Relaxed crystal structures

Cs3VO4 (I-43m), relaxed in r2SCAN:
{"group": "I-43m", "cell": {"a": 7.284}, "sites": [["Cs", "6b", 0, 0.5, 0.5], ["V", "2a", 0, 0, 0], ["O", "8c", 0.1366, 0.1366, 0.1366]]}

Na3VO4 (I-43m), relaxed in r2SCAN:
{"group": "I-43m", "cell": {"a": 5.854}, "sites": [["Na", "6b", 0, 0.5, 0.5], ["V", "2a", 0, 0, 0], ["O", "8c", 0.1696, 0.1696, 0.1696]]}

Li3VO4 (P-43m), relaxed in r2SCAN:
{"group": "P-43m", "cell": {"a": 5.088}, "sites": [["Li", "3d", 0.5, 0, 0], ["V", "1a", 0, 0, 0], ["O", "4e", 0.1928, 0.1928, 0.1928]]}

K3VO4 (Pmn21), relaxed in r2SCAN:
{"group": "Pmn2_1", "cell": {"a": 7.809, "b": 6.832, "c": 6.034}, "sites": [["K", "4b", 0.2391, 0.3227, 0.975], ["K", "2a", 0.5, 0.8589, 0.9719], ["V", "2a", 0, 0.8166, 0.993], ["O", "4b", 0.1822, 0.6992, 0.9018], ["O", "2a", 0, 0.0574, 0.9085], ["O", "2a", 0.5, 0.1901, 0.7762]]}
